Relaxed structures: Pnma GdAlO3(110) on Cmce Bi2TeO6(110)

1 cell of GdAlO3(110) on 1 of Bi2TeO6(110), with [001] along [001]; the film is strained by +3.0% and −4.6% in the plane and +0.3% along its normal. The learned potential PET-MAD placed the film on the substrate, for up to three pairs of terminations. DFT then relaxed up to 6 Å on each side of the interface, with the rest of the substrate held and the rest of the film rigid, and the same atoms of each slab alone.

The interface (18 Al, 16 Bi, 18 Gd, 102 O and 8 Te atoms), relaxed in r2SCAN+rVV10:
162
Lattice="5.3732 0 0 0 8.6704 0 0 0 53.76" pbc="T T F"
O 2.069 2.258 6.847
Bi 0.202 5.498 7.843
O 2.377 4.639 8.191
O 1.411 7.132 8.324
O 4.197 7.064 8.416
Te 2.682 2.768 8.465
O 4.456 3.376 9.084
Bi 5.365 0.052 9.178
O 3.104 1.069 9.172
Bi 2.726 6.433 9.934
O 1.537 2.81 10.018
O 0.316 5.338 10.13
Te 5.364 3.627 10.891
O 1.328 8.023 10.882
O 4.079 8.047 10.903
O 4.959 1.91 11.476
Bi 2.761 0.972 11.702
O 3.84 4.432 11.81
O 1.137 3.815 12.419
Bi 0.07 7.273 12.598
O 2.293 6.258 12.89
O 4.03 0.208 13.448
O 1.343 0.172 13.459
Te 2.687 4.525 13.454
O 3.08 2.793 14.017
Bi 5.321 1.828 14.33
O 4.03 5.36 14.592
O 1.343 4.52 14.865
Bi 2.635 8.051 15.126
O 0.393 7.087 15.44
O 1.343 1.001 16.009
O 4.03 1.037 15.997
Te 0 5.354 16.003
O 4.98 3.622 16.566
Bi 2.739 2.657 16.88
O 4.03 6.189 17.141
O 1.343 5.349 17.414
Bi 0.052 0.21 17.676
O 2.293 7.916 17.989
O 4.03 1.866 18.547
O 1.343 1.83 18.559
Te 2.687 6.183 18.553
O 3.08 4.451 19.116
Bi 5.321 3.486 19.43
O 4.03 7.018 19.691
O 1.343 6.178 19.964
Bi 2.635 1.039 20.225
O 0.393 0.074 20.539
O 1.343 2.659 21.108
O 4.03 2.695 21.096
Te 0 7.012 21.102
O 4.98 5.28 21.666
Bi 2.695 4.305 21.992
O 4.006 7.81 22.285
O 1.268 7.166 22.562
Bi 0.041 1.896 22.787
O 2.47 0.918 23.347
O 1.276 3.492 23.543
O 4.014 3.519 23.639
Te 2.698 7.795 23.728
O 2.862 5.983 24.135
Bi 5.366 5.131 24.405
O 4.114 7.944 25.157
O 1.421 7.893 25.275
Bi 2.827 2.774 25.469
O 5.264 1.729 25.609
O 1.415 4.358 25.928
O 4.177 4.48 26.186
Te 0.013 0.003 26.407
Bi 2.552 6.014 26.84
O 0.272 7.031 27.407
O 1.255 0.883 27.597
Gd 0.113 3.075 27.682
O 4.105 0.404 27.769
O 3.111 2.883 27.805
O 1.355 4.929 28.279
Al 2.75 1.349 28.692
Al 5.356 5.863 28.96
O 3.677 6.441 29.291
O 1.32 2.342 29.706
Gd 0.08 0.074 29.776
O 4.911 4.283 29.753
O 2.332 0.045 29.912
Gd 2.689 4.235 29.948
O 4.049 1.876 29.981
O 0.982 6.562 30.228
Al 2.686 7.18 30.798
Al 5.335 2.891 30.896
O 4.226 8.039 31.618
O 3.084 5.718 31.847
Gd 2.704 1.319 31.851
O 1.203 3.905 31.908
O 0.397 1.455 32.006
O 3.9 3.3 32.069
Gd 0.002 5.882 32.169
O 1.551 7.829 32.329
Al 2.686 4.359 33.043
Al 0.007 -0.001 33.052
O 3.856 0.918 33.822
Gd 5.341 2.807 33.98
O 1.514 5.465 34.108
O 4.927 7.202 34.064
O 2.24 2.983 34.206
O 4.202 4.719 34.159
Gd 2.655 7.377 34.288
O 1.169 0.596 34.445
Al 2.676 1.488 35.213
Al 5.364 5.822 35.212
O 4.184 2.378 35.977
Gd 2.698 4.269 36.136
O 3.113 8.664 36.219
O 3.838 6.18 36.316
O 1.152 6.926 36.263
Gd 0.011 0.168 36.443
O 0.425 4.442 36.361
O 1.496 2.057 36.602
Al 5.363 2.948 37.368
Al 2.676 7.284 37.368
O 3.856 3.841 38.134
Gd 5.341 5.729 38.292
O 4.927 1.454 38.376
O 1.514 8.387 38.42
O 2.24 5.905 38.518
O 4.202 7.641 38.471
Gd 2.655 1.629 38.6
O 1.169 3.519 38.757
Al 5.364 0.074 39.524
Al 2.676 4.41 39.525
O 4.184 5.301 40.289
Gd 2.698 7.191 40.448
O 3.113 2.916 40.531
O 3.838 0.432 40.628
O 1.152 1.178 40.575
O 0.425 7.365 40.673
Gd 0.011 3.09 40.755
O 1.496 4.979 40.914
Al 2.684 1.565 41.743
Al 5.349 5.892 41.666
O 3.814 6.811 42.421
Gd 5.336 0.009 42.514
O 1.511 2.717 42.639
O 4.302 1.934 42.69
O 4.907 4.445 42.692
Gd 2.644 4.573 42.862
O 2.204 0.24 42.968
O 1.127 6.53 43.053
Al 0.05 3.01 43.753
Al 2.602 7.373 43.88
O 4.154 8.22 44.631
O 3.052 5.818 44.736
O 3.889 3.299 44.832
O 0.603 1.658 44.91
O 1.134 4.182 44.881
Gd 5.268 5.987 44.929
Gd 2.799 1.435 45.18
O 1.362 7.818 45.453
Al 0.005 0.215 45.723
Al 2.892 4.409 45.901
Gd 0.078 3.071 46.773
O 4.416 4.971 46.768
O 4.423 1.074 46.876
O 2.235 3.08 46.916

The strained slab of Pnma GdAlO3(110) alone (18 Al, 18 Gd and 54 O atoms), relaxed in r2SCAN+rVV10:
90
Lattice="5.3732 0 0 0 8.6704 0 0 0 33.6" pbc="T T F"
O 2.33 2.866 7.235
Gd 0.141 2.888 7.32
O 4.484 4.894 7.274
O 4.49 0.956 7.359
Al 2.977 1.525 8.222
Al 0.052 5.75 8.423
O 1.413 6.791 8.744
Gd 2.866 4.48 9.057
O 1.241 1.815 9.283
O 3.998 2.587 9.306
O 0.626 4.319 9.272
Gd 5.342 8.65 9.253
O 3.087 0.121 9.384
O 4.202 6.411 9.515
Al 2.67 7.254 10.269
Al 0.118 2.934 10.386
O 1.238 8.096 11.135
O 2.303 5.735 11.221
Gd 2.726 1.399 11.294
O 5.018 1.488 11.446
O 4.292 3.979 11.419
O 1.547 3.286 11.513
Gd 0.033 5.917 11.609
O 3.926 7.827 11.705
Al 2.742 4.396 12.434
Al 0.056 0.048 12.497
O 1.56 0.968 13.253
Gd 0.074 2.856 13.412
O 3.901 5.515 13.539
O 0.489 7.252 13.495
O 3.175 3.033 13.637
O 1.214 4.769 13.59
Gd 2.761 7.427 13.719
O 4.247 0.646 13.877
Al 2.74 1.537 14.644
Al 0.052 5.872 14.643
O 1.232 2.428 15.408
Gd 2.718 4.319 15.567
O 2.303 0.043 15.651
O 1.578 6.23 15.747
O 4.263 6.976 15.694
O 4.991 4.492 15.792
Gd 0.032 0.217 15.874
O 3.919 2.107 16.034
Al 0.053 2.998 16.8
Al 2.74 7.334 16.799
O 1.56 3.89 17.565
Gd 0.074 5.779 17.724
O 0.489 1.504 17.807
O 3.175 5.955 17.949
O 1.214 7.691 17.902
O 3.901 8.437 17.852
Gd 2.761 1.678 18.031
O 4.247 3.568 18.189
Al 0.052 0.123 18.955
Al 2.74 4.46 18.956
O 1.232 5.35 19.721
Gd 2.718 7.241 19.88
O 4.263 1.228 20.006
O 2.303 2.966 19.963
O 1.578 0.482 20.059
O 4.991 7.414 20.104
Gd 0.032 3.14 20.186
O 3.919 5.029 20.346
Al 0.067 5.941 21.098
Al 2.731 1.615 21.174
Gd 0.08 0.058 21.945
O 1.602 6.861 21.852
O 1.113 1.984 22.121
O 3.905 2.767 22.07
O 0.508 4.495 22.123
Gd 2.772 4.623 22.294
O 3.211 0.29 22.4
O 4.289 6.579 22.484
Al 5.365 3.059 23.184
Al 2.814 7.423 23.311
O 1.262 8.269 24.062
O 2.364 5.867 24.167
O 4.813 1.708 24.341
O 1.526 3.348 24.264
O 4.282 4.232 24.312
Gd 0.148 6.036 24.36
Gd 2.617 1.485 24.611
O 4.053 7.868 24.884
Al 0.037 0.265 25.154
Al 2.523 4.458 25.332
Gd 5.338 3.121 26.204
O 0.999 5.021 26.2
O 0.993 1.124 26.308
O 3.181 3.13 26.347

The interface (18 Al, 16 Bi, 18 Gd, 102 O and 8 Te atoms), relaxed in r2SCAN+rVV10:
162
Lattice="5.3732 0 0 0 8.6704 0 0 0 53.76" pbc="T T F"
O 3.793 2.498 6.96
O 2.167 4.553 7.808
Bi 0.046 5.441 7.772
O 1.271 7.09 8.205
O 4.05 7.051 8.312
Te 2.697 2.815 8.375
Bi 5.258 0.024 9.056
O 2.835 1.089 9.121
O 0.895 2.756 9.328
O 3.68 3.693 9.75
Bi 2.614 6.435 9.842
O 0.282 5.318 9.994
Te 5.331 3.627 10.827
O 1.255 8.027 10.769
O 3.987 8.032 10.806
O 4.993 1.924 11.507
Bi 2.712 0.974 11.631
O 1.556 3.71 11.949
O 4.268 4.586 12.117
Bi 0.028 7.266 12.507
O 2.293 6.258 12.801
O 1.343 0.172 13.37
O 4.03 0.208 13.358
Te 2.687 4.525 13.364
O 3.08 2.793 13.927
Bi 5.321 1.828 14.241
O 4.03 5.36 14.502
O 1.343 4.52 14.775
Bi 2.635 8.051 15.037
O 0.393 7.087 15.35
O 1.343 1.001 15.919
O 4.03 1.037 15.908
Te 0 5.354 15.914
O 4.98 3.622 16.477
Bi 2.739 2.657 16.791
O 4.03 6.189 17.052
O 1.343 5.349 17.325
Bi 0.052 0.21 17.586
O 2.293 7.916 17.9
O 1.343 1.83 18.469
O 4.03 1.866 18.457
Te 2.687 6.183 18.463
O 3.08 4.451 19.026
Bi 5.321 3.486 19.34
O 4.03 7.018 19.601
O 1.343 6.178 19.875
Bi 2.635 1.039 20.136
O 0.393 0.074 20.45
O 1.343 2.659 21.019
O 4.03 2.695 21.007
Te 0 7.012 21.013
O 4.98 5.28 21.576
Bi 2.737 4.301 21.891
O 4.119 7.84 22.296
O 1.409 7.057 22.378
Bi 0.015 1.9 22.697
O 2.377 0.928 23.131
O 4.045 3.503 23.444
O 1.316 3.505 23.555
Te 2.676 7.849 23.63
O 2.967 6.08 24.147
Bi 5.362 5.118 24.311
O 1.199 7.799 25.021
O 3.866 8.395 25.131
Bi 2.562 2.753 25.369
O 0.276 1.754 25.547
O 4.046 4.326 25.857
O 1.28 4.501 26.084
Te 0.046 0.023 26.299
Bi 2.844 6.016 26.699
O 5.085 7.019 27.213
O 1.38 0.299 27.645
O 4.244 0.92 27.55
Gd 5.287 3.104 27.584
O 2.295 2.852 27.681
O 4.018 4.95 28.179
Al 2.666 1.343 28.584
Al 0.024 5.873 28.852
O 1.675 6.489 29.205
O 4.058 2.372 29.623
O 0.489 4.29 29.625
Gd 5.345 0.07 29.672
O 3.086 0.059 29.813
O 1.339 1.878 29.859
Gd 2.707 4.26 29.853
O 4.399 6.564 30.122
Al 2.709 7.2 30.697
Al 0.061 2.904 30.787
O 1.183 8.061 31.525
Gd 2.701 1.339 31.738
O 2.314 5.737 31.745
O 4.205 3.93 31.807
O 5.007 1.476 31.904
O 1.506 3.318 31.952
Gd 0.025 5.906 32.069
O 3.857 7.845 32.226
Al 2.717 4.378 32.939
Al 0.024 0.022 32.951
O 1.547 0.939 33.718
Gd 0.061 2.828 33.877
O 3.888 5.486 34.005
O 0.475 7.223 33.96
O 3.162 3.004 34.102
O 1.2 4.74 34.055
Gd 2.747 7.398 34.184
O 4.233 0.618 34.342
Al 2.727 1.509 35.109
Al 0.038 5.843 35.108
O 1.219 2.4 35.874
Gd 2.704 4.29 36.033
O 2.289 0.015 36.116
O 1.564 6.201 36.212
O 4.25 6.947 36.159
Gd 0.018 0.189 36.339
O 4.977 4.463 36.257
O 3.906 2.078 36.499
Al 0.039 2.969 37.265
Al 2.726 7.305 37.264
O 1.547 3.862 38.031
Gd 0.061 5.75 38.189
O 0.475 1.475 38.272
O 3.888 8.409 38.317
O 3.162 5.926 38.414
O 1.2 7.662 38.367
Gd 2.747 1.65 38.497
O 4.233 3.54 38.654
Al 0.038 0.095 39.42
Al 2.727 4.431 39.421
O 1.219 5.322 40.186
Gd 2.704 7.213 40.345
O 2.289 2.937 40.428
O 1.564 0.453 40.524
O 4.25 1.199 40.471
O 4.977 7.386 40.569
Gd 0.018 3.111 40.651
O 3.906 5 40.811
Al 2.718 1.586 41.639
Al 0.053 5.913 41.563
O 1.588 6.832 42.317
Gd 0.066 0.03 42.411
O 3.891 2.738 42.536
O 1.1 1.955 42.587
O 0.495 4.467 42.589
Gd 2.758 4.594 42.759
O 3.198 0.261 42.865
O 4.275 6.551 42.949
Al 5.352 3.031 43.649
Al 2.8 7.394 43.776
O 1.248 8.241 44.527
O 2.35 5.839 44.632
O 1.513 3.32 44.729
O 4.8 1.68 44.806
O 4.268 4.203 44.777
Gd 0.135 6.008 44.826
Gd 2.604 1.456 45.076
O 4.04 7.839 45.349
Al 0.023 0.236 45.619
Al 2.51 4.43 45.797
Gd 5.324 3.092 46.67
O 0.986 4.992 46.665
O 0.98 1.095 46.773
O 3.168 3.101 46.812

The interface (18 Al, 16 Bi, 18 Gd, 102 O and 8 Te atoms), relaxed in r2SCAN+rVV10:
162
Lattice="5.3732 0 0 0 8.6704 0 0 0 53.76" pbc="T T F"
O 3.793 2.498 6.657
O 2.167 4.553 7.504
Bi 0.046 5.441 7.468
O 1.271 7.09 7.902
O 4.05 7.051 8.008
Te 2.697 2.815 8.071
Bi 5.258 0.024 8.753
O 2.835 1.089 8.818
O 0.895 2.756 9.024
O 3.68 3.693 9.447
Bi 2.614 6.435 9.538
O 0.282 5.318 9.69
Te 5.331 3.627 10.524
O 1.255 8.027 10.466
O 3.987 8.032 10.503
O 4.993 1.924 11.203
Bi 2.712 0.974 11.327
O 1.556 3.71 11.646
O 4.268 4.586 11.814
Bi 0.028 7.266 12.203
O 2.293 6.258 12.497
O 1.343 0.172 13.066
O 4.03 0.208 13.054
Te 2.687 4.525 13.06
O 3.08 2.793 13.624
Bi 5.321 1.828 13.937
O 4.03 5.36 14.199
O 1.343 4.52 14.472
Bi 2.635 8.051 14.733
O 0.393 7.087 15.047
O 1.343 1.001 15.616
O 4.03 1.037 15.604
Te 0 5.354 15.61
O 4.98 3.622 16.173
Bi 2.739 2.657 16.487
O 4.03 6.189 16.748
O 1.343 5.349 17.021
Bi 0.052 0.21 17.283
O 2.293 7.916 17.596
O 1.343 1.83 18.166
O 4.03 1.866 18.154
Te 2.687 6.183 18.16
O 3.08 4.451 18.723
Bi 5.321 3.486 19.037
O 4.03 7.018 19.298
O 1.343 6.178 19.571
Bi 2.635 1.039 19.832
O 0.393 0.074 20.146
O 1.343 2.659 20.715
O 4.03 2.695 20.703
Te 0 7.012 20.709
O 4.98 5.28 21.273
Bi 2.688 4.295 21.591
O 1.48 6.992 22.015
O 4.179 7.835 22.035
Bi 0.057 1.902 22.389
O 2.316 0.932 22.611
O 1.296 3.502 23.197
O 3.982 3.541 23.295
Te 2.658 7.896 23.266
O 2.974 6.173 23.942
Bi 5.248 5.17 24.12
O 1.126 7.891 24.495
O 3.771 0.106 24.641
Bi 2.676 2.765 24.998
O 0.311 1.751 25.327
O 1.336 4.384 25.572
O 4.01 4.377 25.944
Te 5.33 8.635 25.864
O 4.888 6.864 26.282
Bi 2.474 6.091 26.403
O 1.368 8.499 27.195
Gd 0.194 3.102 27.265
O 4.454 0.72 27.443
O 2.419 2.718 27.613
O 1.34 5.038 28.021
Al 0.26 8.475 28.684
Al 2.727 4.095 28.803
O 4.403 3.289 29.216
Gd 2.947 1.229 29.293
O 0.677 1.232 29.649
O 3.357 5.538 29.631
O 1.383 7.458 29.669
O 4.198 7.997 29.685
Gd 0.202 5.497 29.927
O 1.683 3.516 30.11
Al 0.189 2.628 30.741
Al 2.905 6.983 30.65
O 4.02 1.747 31.385
Gd 0.213 8.492 31.682
O 5.122 4.082 31.777
O 1.681 5.92 31.785
O 4.385 6.548 31.86
O 2.495 8.344 31.861
Gd 2.86 3.978 32.005
O 1.325 2 32.153
Al 2.884 1.157 32.853
Al 0.189 5.484 32.908
O 4.394 0.254 33.654
Gd 2.908 7.037 33.812
O 3.322 2.641 33.895
O 1.362 4.378 33.94
O 4.047 5.124 33.991
O 0.635 6.86 34.038
Gd 0.221 2.466 34.12
O 1.707 0.576 34.277
Al 2.885 4.021 35.043
Al 0.2 8.355 35.045
O 4.066 7.465 35.809
Gd 0.178 5.574 35.968
O 5.136 1.179 36.051
O 1.724 2.917 36.094
O 4.411 3.663 36.148
O 2.451 5.401 36.192
Gd 2.865 1.005 36.275
O 1.38 7.786 36.434
Al 0.2 2.559 37.2
Al 2.886 6.895 37.2
O 4.394 6.003 37.966
Gd 2.908 4.114 38.124
O 3.322 8.389 38.208
O 1.362 1.456 38.252
O 4.047 2.202 38.303
O 0.635 3.938 38.35
Gd 0.221 8.214 38.432
O 1.707 6.324 38.589
Al 2.885 1.099 39.355
Al 0.2 5.433 39.357
O 4.066 4.542 40.121
Gd 0.178 2.651 40.28
O 5.136 6.927 40.363
O 1.724 8.665 40.407
O 4.411 0.741 40.46
O 2.451 2.478 40.505
Gd 2.865 6.753 40.587
O 1.38 4.864 40.746
Al 2.9 3.967 41.51
Al 0.202 8.295 41.522
O 4.446 3.102 42.192
Gd 2.9 1.131 42.359
O 3.333 5.447 42.542
O 0.665 1.021 42.618
O 1.381 7.214 42.568
O 4.056 7.897 42.62
Gd 0.21 5.326 42.684
O 1.72 3.37 42.89
Al 0.186 2.493 43.584
Al 2.914 6.832 43.795
O 4.008 1.638 44.232
O 5.067 3.953 44.619
Gd 0.226 8.428 44.572
O 1.727 5.682 44.723
Gd 2.831 3.751 44.803
O 4.511 6.45 44.785
O 2.419 8.258 44.849
O 1.286 1.927 45.077
Al 0.23 5.357 45.628
Al 3.138 0.981 45.7
O 4.675 0.38 46.453
O 3.205 2.545 46.643
Gd 0.04 2.505 46.842
O 0.396 4.585 47.127

The strained slab of Pnma GdAlO3(110) alone (18 Al, 18 Gd and 54 O atoms), relaxed in r2SCAN+rVV10:
90
Lattice="5.3732 0 0 0 8.6704 0 0 0 33.6" pbc="T T F"
O 5.335 0.466 6.843
Gd 0.324 2.576 7.095
O 2.55 2.481 7.33
O 1.148 4.694 7.511
Al 2.652 4.044 8.29
Al 0.192 8.387 8.334
O 4.441 3.168 8.889
O 1.358 7.358 9.145
Gd 2.923 1.245 9.182
O 3.313 5.435 9.21
O 0.647 1.138 9.344
O 4.119 7.974 9.274
Gd 0.187 5.353 9.388
O 1.719 3.417 9.721
Al 2.87 6.904 10.199
Al 0.197 2.586 10.396
O 4.057 1.718 11.095
Gd 0.196 8.402 11.31
O 5.129 4.053 11.377
O 1.648 5.907 11.351
O 2.475 8.331 11.407
O 4.338 6.503 11.451
Gd 2.864 3.979 11.591
O 1.344 1.971 11.77
Al 2.873 1.128 12.478
Al 0.176 5.45 12.479
O 4.383 0.22 13.25
Gd 2.897 7.003 13.409
O 3.312 2.607 13.492
O 1.351 4.344 13.537
O 4.037 5.09 13.587
O 0.625 6.826 13.634
Gd 0.211 2.432 13.716
O 1.697 0.542 13.874
Al 2.875 3.987 14.64
Al 0.19 8.321 14.641
O 4.055 7.431 15.406
O 5.126 1.145 15.648
Gd 0.168 5.54 15.565
O 1.713 2.883 15.691
O 4.401 3.629 15.744
O 2.44 5.367 15.789
Gd 2.855 0.971 15.871
O 1.369 7.752 16.031
Al 0.19 2.525 16.796
Al 2.876 6.861 16.797
O 4.383 5.968 17.562
Gd 2.897 4.08 17.721
O 1.351 1.422 17.849
O 3.312 8.355 17.804
O 4.037 2.168 17.899
O 0.625 3.904 17.946
Gd 0.211 8.18 18.029
O 1.697 6.29 18.186
Al 2.875 1.065 18.952
Al 0.19 5.399 18.953
O 4.055 4.508 19.718
Gd 0.168 2.618 19.877
O 5.126 6.893 19.96
O 1.713 8.631 20.003
O 4.401 0.707 20.056
O 2.44 2.445 20.101
Gd 2.855 6.719 20.183
O 1.369 4.83 20.343
Al 2.89 3.933 21.107
Al 0.192 8.261 21.119
O 4.435 3.068 21.789
Gd 2.889 1.097 21.956
O 3.322 5.413 22.139
O 0.655 0.987 22.214
O 1.371 7.18 22.164
O 4.046 7.863 22.217
Gd 0.2 5.292 22.28
O 1.71 3.336 22.487
Al 0.176 2.459 23.181
Al 2.903 6.798 23.392
O 3.998 1.604 23.829
O 5.057 3.919 24.215
Gd 0.216 8.394 24.169
O 1.716 5.648 24.32
Gd 2.82 3.717 24.4
O 4.501 6.416 24.381
O 2.409 8.224 24.446
O 1.275 1.893 24.674
Al 0.22 5.323 25.225
Al 3.128 0.947 25.297
O 4.664 0.346 26.049
O 3.195 2.511 26.24
Gd 0.03 2.471 26.438
O 0.385 4.551 26.724
